Relaxed structures from a DFT study of S on O's site in HfZrO4 (P-1)

They can include metastable forms and reference structures, such as a clean host or a free molecule. Learned potentials proposed many of the starting structures, and made any amorphous part.

A periodic cell (Hf12O47SZr12, charge +4), relaxed in r2SCAN:
72
Lattice="-6.0065 5.1987 -5.2178 -6.0416 -5.2094 -5.2139 -3.3502 0.0228 10.493" pbc="T T T"
O -8.579 -0.721 -7.112
O -9.094 1.922 -6.87
Zr -10.438 0.012 -6.693
Hf -7.477 -2.355 -6.382
O -10.963 -1.322 -5.301
O -6.456 -3.943 -5.202
O -11.218 1.27 -5.145
O -6.232 1.327 -5.134
O -8.126 3.329 -4.538
O -8.095 -1.767 -4.446
Hf -5.159 -2.749 -4.235
Hf -9.826 -2.835 -4.123
Hf -9.886 2.47 -4.035
Zr -12.045 -0.237 -3.66
Zr -6.963 -0.138 -3.722
O -8.711 0.868 -3.527
O -10.46 -1.362 -2.727
O -5.379 -1.359 -2.732
O -5.303 3.846 -2.723
O -5.846 -3.93 -2.576
O -5.798 1.348 -2.522
O -10.97 1.376 -2.466
O -7.654 4.244 -1.851
O -7.642 -0.875 -1.817
O -12.732 -0.849 -1.747
O -2.353 -0.725 -1.72
Zr -9.351 0.191 -1.539
Zr -4.205 0.186 -1.529
Zr -14.452 0.254 -1.46
Hf -6.451 -2.371 -1.09
Hf -6.482 2.735 -1.08
O -3.146 1.853 -0.917
O -8.091 -3.542 -0.773
O -8.187 1.722 -0.802
O -9.936 -1.309 -0.12
O -4.835 -1.301 -0.114
O -10.463 1.241 0.119
O -5.361 1.25 0.122
O -7.148 -1.736 0.797
O -7.218 3.499 0.799
O -12.3 -1.67 0.877
Hf -8.848 -2.824 1.084
Hf -8.877 2.399 1.103
Zr -10.907 -0.307 1.493
Zr -0.994 -0.294 1.482
Zr -6.005 -0.193 1.543
O -2.667 0.82 1.761
O -7.71 0.868 1.823
O -7.682 -4.25 1.911
S -12.394 1.758 2.046
O -9.519 -1.36 2.528
O -9.461 3.896 2.548
O -4.443 -1.358 2.556
O -10.048 -3.807 2.721
O -9.929 1.407 2.759
O -4.908 1.35 2.762
O -6.729 -0.92 3.567
Zr -3.34 0.215 3.742
Zr -8.398 0.268 3.76
Hf -5.522 2.826 4.149
Hf -10.494 2.916 4.15
Hf -5.553 -2.451 4.158
O -7.245 1.796 4.46
O -7.296 -3.489 4.707
O -9.215 -1.204 5.108
O -4.126 -1.284 5.184
O -9.057 3.982 5.192
O -4.406 1.312 5.354
Hf -7.97 2.392 6.351
O -6.249 -2.046 6.485
Zr -5.03 -0.085 6.843
O -6.868 0.776 6.968

A periodic cell (Hf24O95SZr24, charge +4), relaxed in r2SCAN:
144
Lattice="4.2063 -10.4216 -5.2528 -4.2767 -10.3946 5.2606 -6.9153 -0.0147 -10.4522" pbc="T T T"
Zr -3.697 -10.694 -14.184
O -2.498 -9.129 -13.029
O -4.315 -11.306 -12.243
O -4.325 -6.066 -12.237
Zr -1.094 -10.411 -11.948
Hf -3.153 -7.578 -11.553
Hf -3.231 -12.876 -11.525
O -4.921 -13.894 -11.258
O -4.823 -8.695 -11.265
O -6.816 -16.875 -10.607
O -1.647 -11.725 -10.555
O -6.696 -1.282 -10.554
O -6.716 -11.706 -10.549
O -6.686 -6.484 -10.546
O -1.875 -9.137 -10.399
O -3.858 -6.962 -9.657
O -3.912 -12.204 -9.604
Hf -6.096 -18.371 -9.456
Hf -5.655 -13.241 -9.352
Hf -5.602 -8.013 -9.378
Hf -5.588 -2.814 -9.389
Hf -0.547 -7.936 -9.269
O -3.851 -17.701 -9.22
Zr -7.94 -15.772 -8.909
Zr -2.653 -15.734 -8.855
Zr -7.848 -10.64 -8.927
Zr -2.726 -10.641 -8.92
Zr -7.823 -5.424 -8.906
Zr -2.727 -5.392 -8.938
O 0.636 -9.527 -8.78
O -4.495 -14.874 -8.729
O -4.434 -9.538 -8.667
O -4.448 -4.321 -8.657
O -1.131 -11.768 -7.972
O -6.351 -16.974 -7.948
O -6.266 -11.756 -7.942
O -6.251 -6.569 -7.928
O -1.147 -6.542 -7.931
O -6.212 -1.353 -7.939
O -1.621 -14.254 -7.751
O -6.754 -14.247 -7.719
O -6.746 -9.044 -7.716
O -1.644 -9.033 -7.729
O -6.75 -3.849 -7.704
O 1.686 -11.261 -7.064
O -8.578 -11.285 -7.01
O -3.406 -11.255 -7.012
O -3.443 -6.053 -7.005
O -4.041 -18.898 -6.882
O -3.333 -16.37 -6.942
O -8.574 -6.142 -6.897
Zr -5.137 -10.189 -6.76
Zr -0.058 -10.199 -6.773
Zr -5.163 -15.409 -6.736
Zr -5.169 -4.983 -6.726
Hf -7.396 -12.789 -6.31
Hf -2.257 -12.794 -6.306
Hf -7.362 -7.662 -6.342
Hf -2.262 -7.573 -6.291
O -4 -13.849 -6.077
O 1.086 -8.636 -6.1
O -3.982 -3.406 -6.065
O -9.107 -13.852 -5.987
O -3.989 -8.63 -6.038
O -9.118 -8.713 -5.783
O -5.813 -16.901 -5.324
O -0.659 -16.853 -5.328
O -5.77 -11.723 -5.346
O -0.688 -11.68 -5.35
O -5.965 -6.49 -5.284
O -0.68 -6.445 -5.33
O -6.311 -14.336 -5.107
O -1.182 -14.331 -5.133
O -6.268 -9.168 -5.116
O -1.175 -9.115 -5.115
O -6.257 -3.912 -5.085
O -1.176 -3.871 -5.13
O -3.065 -17.445 -4.517
O -3.01 -1.686 -4.47
O -2.997 -12.171 -4.416
O 2.097 -12.182 -4.438
O -8.153 -12.027 -4.396
O 2.152 -6.972 -4.439
O -3 -6.918 -4.407
Hf -4.697 -13.263 -4.157
Hf 0.371 -13.233 -4.139
Hf -4.67 -8.015 -4.131
Hf 0.394 -8.008 -4.142
Hf -4.672 -2.802 -4.129
Zr -1.863 -15.831 -3.733
Zr -6.73 -10.727 -3.734
Zr -1.799 -10.627 -3.714
Zr -1.778 -5.399 -3.701
O -3.603 -14.787 -3.459
O 1.55 -9.547 -3.453
O 1.56 -14.748 -3.421
O -3.536 -9.55 -3.447
O -3.519 -4.303 -3.431
S -8.197 -8.667 -3.196
O -0.299 -16.957 -2.743
O -5.331 -11.788 -2.701
O -0.221 -11.774 -2.721
O -5.29 -6.532 -2.7
O -0.204 -6.544 -2.722
O -0.765 -19.448 -2.52
O -0.781 -14.268 -2.52
O -5.89 -14.234 -2.48
O -5.736 -9.015 -2.468
O -0.723 -9.04 -2.489
O -0.72 -3.818 -2.5
O -2.628 -16.485 -1.844
O -2.515 -11.268 -1.79
O -7.726 -11.139 -1.845
O -2.497 -6.056 -1.778
Zr 0.809 -15.387 -1.544
Zr -4.319 -15.342 -1.485
Zr -4.203 -10.163 -1.475
Zr 0.846 -10.186 -1.508
Zr 0.854 -4.962 -1.503
Zr -4.191 -4.941 -1.498
Hf -1.503 -17.989 -1.159
Hf -6.525 -12.77 -1.055
Hf -1.375 -12.792 -1.084
Hf -1.334 -7.576 -1.07
Hf -6.299 -7.497 -1.071
Hf -1.348 -2.363 -1.096
O -3.109 -13.853 -0.796
O -3.052 -8.649 -0.76
O -3.059 -3.43 -0.795
O -4.956 -11.635 -0.091
O -0.473 -19.569 0.061
O -0.312 -14.322 0.114
O -5.399 -9.067 0.128
O -0.244 -9.12 0.121
O -0.247 -3.914 0.125
O -2.149 -12.103 0.806
O -2.088 -6.919 0.845
Hf -3.87 -13.165 1.102
Hf -3.801 -7.991 1.137
Zr -6.083 -10.566 1.534
O -2.712 -14.69 1.827
O -2.62 -9.459 1.888
O -4.487 -11.717 2.525
Zr -3.397 -10.191 3.725

A periodic cell (Hf12O47SZr12, charge +6), relaxed in r2SCAN:
72
Lattice="-6.0065 5.1987 -5.2178 -6.0416 -5.2094 -5.2139 -3.3502 0.0228 10.493" pbc="T T T"
O -8.601 -0.801 -7.132
O -8.889 1.733 -6.865
Zr -10.412 -0.031 -6.68
Hf -7.517 -2.385 -6.395
O -10.993 -1.331 -5.272
O -6.474 -3.97 -5.193
O -11.189 1.288 -5.152
O -6.179 1.273 -5.093
O -8.118 3.361 -4.614
O -8.161 -1.754 -4.478
Hf -5.198 -2.773 -4.254
Hf -9.854 -2.844 -4.086
Hf -9.888 2.485 -4.024
Zr -7.046 -0.171 -3.726
Zr -12.053 -0.217 -3.647
O -8.723 0.915 -3.49
O -5.504 -1.274 -2.77
O -10.485 -1.356 -2.708
O -5.307 3.829 -2.684
O -5.733 -3.95 -2.601
S -3.319 -2.37 -2.606
O -5.871 1.382 -2.493
O -10.986 1.376 -2.444
O -7.691 4.226 -1.875
O -2.75 -1.156 -1.847
O -7.706 -0.904 -1.814
O -12.759 -0.861 -1.745
Zr -9.382 0.192 -1.501
Zr -4.439 0.305 -1.487
Zr -14.432 0.251 -1.437
Hf -6.496 -2.373 -1.071
Hf -6.554 2.782 -1.035
O -3.139 1.725 -0.868
O -8.07 -3.581 -0.73
O -8.219 1.714 -0.737
O -9.964 -1.308 -0.087
O -4.873 -1.281 -0.128
O -10.486 1.226 0.165
O -5.424 1.278 0.154
O -7.169 -1.722 0.794
O -7.289 3.559 0.818
O -12.303 -1.668 0.88
Hf -8.845 -2.806 1.101
Hf -8.907 2.392 1.145
Zr -10.934 -0.296 1.519
Zr -0.981 -0.31 1.513
Zr -6.016 -0.202 1.574
O -2.631 0.853 1.795
O -7.691 0.882 1.87
O -7.681 -4.201 1.984
O -9.544 -1.371 2.519
O -4.452 -1.356 2.562
O -10.089 -3.845 2.749
O -9.56 3.929 2.65
O -4.912 1.345 2.773
O -9.926 1.354 2.768
O -6.742 -0.98 3.6
Zr -3.344 0.216 3.727
Zr -8.378 0.214 3.763
Hf -5.534 -2.488 4.198
Hf -5.541 2.835 4.151
Hf -10.312 2.778 4.271
O -7.246 1.767 4.497
O -7.263 -3.528 4.883
O -9.262 -1.267 5.091
O -4.097 -1.27 5.172
O -9.002 3.962 5.247
O -4.401 1.32 5.349
Hf -7.913 2.388 6.401
O -5.892 -2.121 6.595
Zr -4.981 -0.022 6.763
O -6.839 0.772 7.059

A periodic cell (Hf12O47SZr12, charge +5, net moment 1 μB), relaxed in HSE06:
72
Lattice="-6.0065 5.1987 -5.2178 -6.0416 -5.2094 -5.2139 -3.3502 0.0228 10.493" pbc="T T T"
O -8.619 -0.775 -7.164
Zr -10.403 0 -6.633
Hf -7.498 -2.395 -6.381
O -9.099 1.818 -6.386
O -10.988 -1.33 -5.268
O -6.416 -3.942 -5.186
O -11.293 1.252 -5.102
O -6.176 1.271 -5.064
O -8.1 3.474 -4.555
O -8.179 -1.702 -4.505
Hf -5.042 -2.744 -4.286
Hf -9.845 -2.851 -4.084
Hf -9.856 2.462 -4.09
Zr -7.016 -0.205 -3.706
Zr -12.061 -0.227 -3.632
O -8.666 0.926 -3.474
S -3.1 -2.596 -2.667
O -10.49 -1.35 -2.698
O -5.423 -1.336 -2.746
O -5.306 3.834 -2.669
O -5.668 -3.95 -2.603
O -5.837 1.338 -2.471
O -10.945 1.352 -2.434
O -2.708 -1.251 -1.964
O -7.673 4.248 -1.869
O -12.818 -0.924 -1.79
O -7.699 -0.918 -1.849
Zr -14.465 0.238 -1.456
Zr -9.369 0.204 -1.513
Zr -4.393 0.27 -1.488
Hf -6.476 -2.394 -1.083
Hf -6.543 2.777 -1.039
O -3.1 1.674 -0.814
O -8.091 -3.579 -0.736
O -8.216 1.692 -0.73
O -9.973 -1.284 -0.098
O -4.884 -1.276 -0.129
O -10.508 1.262 0.213
O -5.404 1.26 0.15
O -7.192 -1.695 0.762
O -12.309 -1.639 0.847
O -7.277 3.552 0.804
Hf -8.849 -2.821 1.098
Hf -8.908 2.397 1.155
Zr -10.947 -0.296 1.513
Zr -0.929 -0.253 1.53
Zr -6.025 -0.22 1.562
O -2.571 0.905 1.846
O -7.702 0.893 1.894
O -7.676 -4.212 1.983
O -9.568 -1.376 2.517
O -4.452 -1.355 2.522
O -9.606 3.898 2.621
O -10.086 -3.872 2.747
O -9.986 1.33 2.805
O -4.904 1.328 2.762
O -6.78 -0.991 3.495
Zr -3.331 0.21 3.712
Zr -8.383 0.217 3.757
Hf -5.546 2.832 4.145
Hf -5.556 -2.456 4.2
Hf -10.379 2.773 4.324
O -7.228 1.706 4.534
O -7.232 -3.626 4.786
O -9.238 -1.257 5.102
O -4.077 -1.27 5.163
O -9.014 3.966 5.237
O -4.406 1.304 5.345
O -6.334 -1.739 6.249
Hf -7.913 2.396 6.423
Zr -5.021 -0.061 6.729
O -6.787 0.871 7.161

A periodic cell (Hf12O47SZr12, charge +3, net moment 1 μB), relaxed in HSE06:
72
Lattice="-6.0065 5.1987 -5.2178 -6.0416 -5.2094 -5.2139 -3.3502 0.0228 10.493" pbc="T T T"
O -8.523 -0.774 -7.146
Zr -10.295 0.135 -6.599
Hf -7.413 -2.394 -6.315
Hf -7.419 2.817 -6.3
O -9.114 1.703 -6.062
O -10.918 -1.264 -5.264
O -6.323 -3.894 -5.133
O -6.276 1.247 -5.086
O -11.407 1.261 -5.052
O -8.137 -1.688 -4.453
O -8.129 3.472 -4.4
Hf -4.834 -2.622 -4.169
Hf -9.828 -2.817 -4.095
Hf -4.812 2.328 -4.091
Hf -9.844 2.411 -4.099
Zr -6.998 -0.191 -3.663
Zr -12.043 -0.196 -3.605
O -8.678 0.894 -3.373
O -10.478 -1.347 -2.656
O -5.397 -1.287 -2.699
O -5.295 3.87 -2.704
O -5.569 -3.848 -2.547
O -5.852 1.361 -2.471
O -10.957 1.356 -2.406
O -7.687 -0.898 -1.775
O -2.535 -0.832 -1.783
O -7.601 4.35 -1.799
O -12.818 -0.924 -1.738
Zr -14.606 0.174 -1.48
Zr -9.347 0.243 -1.465
Zr -4.252 0.239 -1.489
Hf -6.455 -2.375 -1.048
Hf -6.461 2.823 -1.048
O -8.155 1.758 -0.756
O -3.094 1.793 -0.818
O -8.15 -3.504 -0.747
O -4.903 -1.265 -0.092
O -10.037 -1.273 -0.02
O -10.391 1.303 0.199
O -5.361 1.276 0.159
S -13.004 0.043 0.556
O -7.203 -1.719 0.831
O -7.175 3.519 0.841
O -12.478 -1.508 0.892
Hf -8.889 -2.862 1.129
Hf -8.861 2.462 1.143
Zr -0.908 -0.222 1.512
Zr -6.023 -0.216 1.557
Zr -10.763 -0.167 1.655
O -2.57 0.919 1.836
O -7.754 -4.317 1.927
O -7.745 0.883 1.888
O -4.444 -1.333 2.535
O -9.46 -1.388 2.606
O -9.595 3.887 2.552
O -10.117 -3.847 2.76
O -10.007 1.365 2.81
O -4.903 1.353 2.76
O -6.721 -0.866 3.528
Zr -3.317 0.224 3.731
Zr -8.372 0.277 3.819
Hf -5.5 2.787 4.131
Hf -5.519 -2.366 4.207
O -7.243 1.774 4.548
O -7.255 -3.499 4.564
O -9.152 -1.235 5.183
O -4.017 -1.231 5.166
O -9.224 3.889 5.159
O -4.474 1.313 5.372
O -6.316 -1.825 6.184
Zr -5.171 -0.18 6.797
O -6.878 0.93 7.076

A periodic cell (Hf12O47SZr12, charge +1, net moment 1 μB), relaxed in HSE06:
72
Lattice="-6.0065 5.1987 -5.2178 -6.0416 -5.2094 -5.2139 -3.3502 0.0228 10.493" pbc="T T T"
O -8.534 -0.788 -7.084
Zr -10.3 0.177 -6.644
Hf -7.414 -2.395 -6.326
Hf -7.368 2.805 -6.3
O -9.114 1.732 -6.071
O -10.921 -1.254 -5.284
O -6.388 -3.863 -5.111
O -6.248 1.294 -5.092
O -11.394 1.26 -5.047
O -8.128 -1.69 -4.422
O -8.114 3.483 -4.405
Hf -4.868 -2.592 -4.164
Hf -9.825 -2.808 -4.088
Hf -9.844 2.422 -4.114
Zr -6.975 -0.144 -3.68
Zr -12.045 -0.222 -3.614
O -8.673 0.909 -3.393
O -10.464 -1.339 -2.668
O -5.401 -1.264 -2.692
O -5.289 3.879 -2.701
O -5.734 -3.797 -2.468
O -5.818 1.388 -2.476
O -10.965 1.367 -2.431
O -7.67 -0.857 -1.771
O -2.522 -0.848 -1.772
O -7.603 4.346 -1.793
O -12.763 -0.872 -1.696
Zr -9.367 0.242 -1.483
Zr -4.246 0.23 -1.499
Zr -14.507 0.203 -1.406
Hf -6.458 2.82 -1.051
Hf -6.483 -2.365 -1.043
O -8.16 -3.497 -0.751
O -8.174 1.759 -0.773
O -3.106 1.798 -0.83
O -9.944 -1.288 -0.061
O -4.907 -1.257 -0.091
O -10.45 1.255 0.162
O -5.364 1.282 0.161
O -7.188 -1.752 0.877
O -7.182 3.476 0.857
O -12.15 -1.944 0.972
S -13.17 0.433 0.969
Hf -8.908 2.42 1.133
Hf -8.895 -2.886 1.15
Zr -0.889 -0.204 1.515
Zr -10.895 -0.299 1.554
Zr -6.028 -0.2 1.567
O -7.762 0.866 1.845
O -2.594 0.9 1.828
O -7.764 -4.375 1.892
O -4.448 -1.334 2.535
O -9.489 -1.404 2.593
O -9.57 3.853 2.568
O -10.094 -3.876 2.778
O -10.055 1.328 2.768
O -4.901 1.356 2.769
O -6.709 -0.792 3.52
Zr -3.331 0.218 3.732
Zr -8.441 0.277 3.774
Hf -5.572 -2.362 4.188
Hf -5.529 2.801 4.204
O -7.415 -3.276 4.366
O -7.294 1.795 4.463
O -4.017 -1.274 5.163
O -9.196 -1.184 5.165
O -9.184 3.927 5.167
O -4.426 1.237 5.366
O -6.333 -1.792 6.145
Hf -7.992 2.41 6.384
Zr -5.141 -0.21 6.81
O -6.908 0.813 7.051

A periodic cell (Hf12O47SZr12, charge -1, net moment 1 μB), relaxed in HSE06:
72
Lattice="-6.0065 5.1987 -5.2178 -6.0416 -5.2094 -5.2139 -3.3502 0.0228 10.493" pbc="T T T"
O -8.597 -0.955 -7.106
Zr -10.267 0.221 -6.729
Hf -7.413 -2.407 -6.343
Hf -7.407 2.748 -6.313
O -8.93 1.494 -5.695
O -10.938 -1.287 -5.286
O -6.344 -3.932 -5.141
O -11.414 1.283 -5.089
O -6.207 1.274 -5.048
O -8.142 -1.695 -4.415
O -8.122 3.499 -4.42
Hf -9.836 -2.817 -4.087
Hf -9.824 2.36 -4.073
Zr -12.042 -0.223 -3.665
Zr -6.975 -0.172 -3.681
O -8.606 0.952 -3.234
O -5.403 -1.285 -2.752
O -10.479 -1.333 -2.682
O -5.345 3.848 -2.716
O -5.857 -3.848 -2.536
O -5.821 1.357 -2.459
O -10.969 1.342 -2.444
O -12.817 -0.915 -1.793
O -7.684 -0.902 -1.783
O -2.533 -0.841 -1.777
O -7.65 4.303 -1.797
Zr -14.53 0.2 -1.471
Zr -4.244 0.241 -1.502
Zr -9.363 0.231 -1.44
Hf -6.471 -2.392 -1.097
Hf -6.451 2.82 -1.056
O -8.18 -3.512 -0.767
O -8.135 1.71 -0.716
O -3.061 1.73 -0.748
O -10.017 -1.317 -0.081
O -4.884 -1.297 -0.124
O -5.35 1.266 0.142
O -10.43 1.241 0.154
O -12.387 -1.654 0.784
O -7.228 -1.722 0.766
O -7.215 3.509 0.827
Hf -8.923 -2.842 1.12
Hf -8.893 2.369 1.162
Zr -6.009 -0.25 1.508
Zr -0.892 -0.228 1.511
Zr -11.093 -0.288 1.575
O -7.641 0.901 1.848
O -2.601 0.893 1.843
O -7.743 -4.312 1.873
S -12.285 1.765 2.223
O -9.559 -1.373 2.529
O -4.435 -1.334 2.54
O -9.591 3.866 2.521
O -10.074 -3.859 2.765
O -4.911 1.344 2.764
O -9.82 1.307 2.856
O -6.795 -1.001 3.289
Zr -3.349 0.21 3.729
Zr -8.377 0.208 3.776
Hf -5.603 -2.364 4.186
Hf -5.555 2.828 4.16
O -7.307 -3.513 4.53
O -7.215 1.683 4.517
O -9.24 -1.232 5.108
O -9.14 3.938 5.14
O -4.041 -1.303 5.157
O -4.456 1.258 5.379
O -6.56 -1.343 5.804
Hf -8.22 -2.68 6.265
Hf -8.034 2.417 6.377
Zr -5.18 -0.219 6.781
O -6.808 1.008 7.17

A periodic cell (Hf12O47SZr12, charge +5, net moment 1 μB), relaxed in DD-RSH-CAM:
72
Lattice="-6.0065 5.1987 -5.2178 -6.0416 -5.2094 -5.2139 -3.3502 0.0228 10.493" pbc="T T T"
O -8.629 -0.789 -7.178
Zr -10.406 -0.014 -6.641
Hf -7.494 -2.401 -6.376
O -9.089 1.818 -6.445
O -11.003 -1.334 -5.274
O -6.409 -3.939 -5.186
O -11.258 1.254 -5.1
O -6.178 1.277 -5.064
O -8.11 3.473 -4.576
O -8.19 -1.682 -4.522
Hf -5.041 -2.739 -4.278
Hf -9.839 -2.85 -4.084
Hf -9.857 2.471 -4.069
Zr -7.022 -0.202 -3.704
Zr -12.064 -0.229 -3.634
O -8.656 0.945 -3.452
S -3.118 -2.585 -2.656
O -10.504 -1.346 -2.705
O -5.448 -1.332 -2.748
O -5.32 3.837 -2.672
O -5.67 -3.962 -2.603
O -5.823 1.335 -2.465
O -10.936 1.351 -2.418
O -2.716 -1.253 -1.978
O -7.719 -0.934 -1.868
O -7.692 4.224 -1.891
O -12.827 -0.936 -1.807
Zr -14.46 0.238 -1.456
Zr -9.37 0.201 -1.508
Zr -4.387 0.272 -1.488
Hf -6.481 -2.389 -1.082
Hf -6.548 2.771 -1.04
O -3.09 1.668 -0.797
O -8.077 -3.594 -0.716
O -8.206 1.67 -0.709
O -9.985 -1.284 -0.099
O -4.89 -1.283 -0.133
O -10.502 1.262 0.225
O -5.386 1.254 0.155
O -7.199 -1.682 0.748
O -12.314 -1.638 0.836
O -7.286 3.563 0.787
Hf -8.843 -2.824 1.103
Hf -8.906 2.395 1.158
Zr -10.947 -0.302 1.515
Zr -0.935 -0.255 1.529
Zr -6.027 -0.217 1.562
O -7.683 0.909 1.915
O -2.559 0.917 1.863
O -7.661 -4.201 1.997
O -9.579 -1.377 2.515
O -4.464 -1.348 2.52
O -9.614 3.904 2.616
O -10.071 -3.879 2.747
O -9.957 1.325 2.812
O -4.886 1.327 2.769
O -6.783 -0.997 3.481
Zr -3.325 0.211 3.715
Zr -8.376 0.217 3.763
Hf -5.55 2.831 4.145
Hf -5.564 -2.455 4.209
Hf -10.376 2.777 4.311
O -7.219 1.693 4.55
O -7.238 -3.619 4.787
O -9.243 -1.256 5.105
O -4.087 -1.27 5.16
O -9.025 3.968 5.233
O -4.391 1.303 5.351
O -6.338 -1.727 6.251
Hf -7.914 2.396 6.419
Zr -5.022 -0.058 6.727
O -6.775 0.889 7.176

A periodic cell (Hf12O47SZr12, charge +3, net moment 1 μB), relaxed in DD-RSH-CAM:
72
Lattice="-6.0065 5.1987 -5.2178 -6.0416 -5.2094 -5.2139 -3.3502 0.0228 10.493" pbc="T T T"
O -8.536 -0.791 -7.161
Zr -10.291 0.132 -6.59
Hf -7.409 -2.396 -6.315
Hf -7.421 2.817 -6.299
O -9.098 1.682 -6.038
O -10.928 -1.27 -5.273
O -6.309 -3.89 -5.127
O -6.261 1.245 -5.077
O -11.392 1.263 -5.044
O -8.15 -1.664 -4.476
O -8.145 3.495 -4.425
Hf -4.84 -2.611 -4.165
Hf -9.822 -2.816 -4.095
Hf -4.807 2.326 -4.088
Hf -9.842 2.412 -4.095
Zr -7.007 -0.189 -3.663
Zr -12.05 -0.198 -3.607
O -8.66 0.919 -3.345
O -10.491 -1.342 -2.665
O -5.414 -1.28 -2.705
O -5.311 3.873 -2.713
O -5.55 -3.847 -2.534
O -5.835 1.359 -2.465
O -10.943 1.351 -2.395
O -12.835 -0.955 -1.774
O -7.706 -0.918 -1.8
O -2.553 -0.858 -1.811
O -7.62 4.325 -1.828
Zr -14.599 0.163 -1.486
Zr -9.344 0.244 -1.458
Zr -4.247 0.24 -1.486
Hf -6.466 2.824 -1.051
Hf -6.464 -2.374 -1.048
O -3.073 1.767 -0.795
O -8.136 -3.53 -0.721
O -8.14 1.733 -0.734
O -4.916 -1.268 -0.101
O -10.056 -1.272 -0.026
O -10.386 1.306 0.211
O -5.346 1.278 0.166
S -13.001 0.058 0.585
O -7.216 -1.695 0.808
O -7.196 3.548 0.81
O -12.488 -1.484 0.868
Hf -8.887 -2.856 1.131
Hf -8.855 2.457 1.143
Zr -0.915 -0.224 1.509
Zr -6.029 -0.214 1.554
Zr -10.761 -0.174 1.66
O -7.722 0.912 1.913
O -2.551 0.942 1.859
O -7.737 -4.291 1.952
O -4.461 -1.329 2.526
O -9.607 3.887 2.543
O -9.472 -1.388 2.601
O -10.104 -3.854 2.765
O -10.002 1.358 2.815
O -4.886 1.35 2.768
O -6.739 -0.887 3.502
Zr -3.309 0.223 3.729
Zr -8.37 0.276 3.811
Hf -5.505 2.787 4.125
Hf -5.521 -2.361 4.205
O -7.237 -3.531 4.595
O -7.23 1.749 4.57
O -9.157 -1.237 5.178
O -4.026 -1.234 5.158
O -9.235 3.885 5.154
O -4.459 1.314 5.377
O -6.338 -1.785 6.15
Zr -5.172 -0.176 6.796
O -6.861 0.952 7.104

A periodic cell (Hf12O47SZr12, charge +1, net moment 1 μB), relaxed in DD-RSH-CAM:
72
Lattice="-6.0065 5.1987 -5.2178 -6.0416 -5.2094 -5.2139 -3.3502 0.0228 10.493" pbc="T T T"
O -8.551 -0.803 -7.104
Zr -10.298 0.167 -6.632
Hf -7.419 -2.392 -6.327
Hf -7.374 2.804 -6.298
O -9.101 1.709 -6.05
O -10.935 -1.259 -5.29
O -6.381 -3.852 -5.106
O -6.239 1.295 -5.083
O -11.381 1.26 -5.036
O -8.142 -1.666 -4.443
O -8.127 3.504 -4.426
Hf -4.872 -2.575 -4.166
Hf -9.82 -2.809 -4.087
Hf -9.84 2.421 -4.113
Zr -6.983 -0.142 -3.681
Zr -12.053 -0.22 -3.613
O -8.656 0.932 -3.366
O -10.481 -1.335 -2.676
O -5.415 -1.254 -2.7
O -5.31 3.878 -2.703
O -5.71 -3.797 -2.456
O -5.804 1.383 -2.465
O -10.951 1.364 -2.418
O -7.687 -0.878 -1.795
O -2.538 -0.874 -1.797
O -7.618 4.324 -1.817
O -12.78 -0.895 -1.717
Zr -9.361 0.242 -1.478
Zr -4.241 0.231 -1.496
Zr -14.511 0.193 -1.41
Hf -6.463 2.82 -1.051
Hf -6.489 -2.364 -1.045
O -8.158 1.736 -0.751
O -3.091 1.776 -0.808
O -8.146 -3.517 -0.728
O -9.961 -1.285 -0.069
O -4.918 -1.261 -0.099
O -10.432 1.256 0.172
O -5.351 1.283 0.17
O -7.195 3.501 0.837
O -7.2 -1.729 0.853
O -12.156 -1.936 0.95
S -13.151 0.461 0.965
Hf -8.9 2.416 1.134
Hf -8.894 -2.881 1.151
Zr -0.894 -0.203 1.513
Zr -10.9 -0.307 1.552
Zr -6.034 -0.199 1.564
O -7.75 -4.35 1.916
O -7.74 0.891 1.87
O -2.575 0.924 1.852
O -4.46 -1.329 2.526
O -9.506 -1.404 2.584
O -9.587 3.852 2.561
O -10.082 -3.883 2.785
O -10.044 1.323 2.776
O -4.884 1.351 2.777
O -6.728 -0.821 3.491
Zr -3.321 0.22 3.732
Zr -8.44 0.275 3.769
Hf -5.563 -2.35 4.187
Hf -5.536 2.797 4.204
O -7.399 -3.3 4.389
O -7.285 1.767 4.482
O -4.022 -1.278 5.156
O -9.205 -1.184 5.156
O -9.197 3.926 5.162
O -4.411 1.236 5.372
O -6.349 -1.753 6.113
Hf -7.987 2.405 6.387
Zr -5.145 -0.207 6.81
O -6.891 0.837 7.081
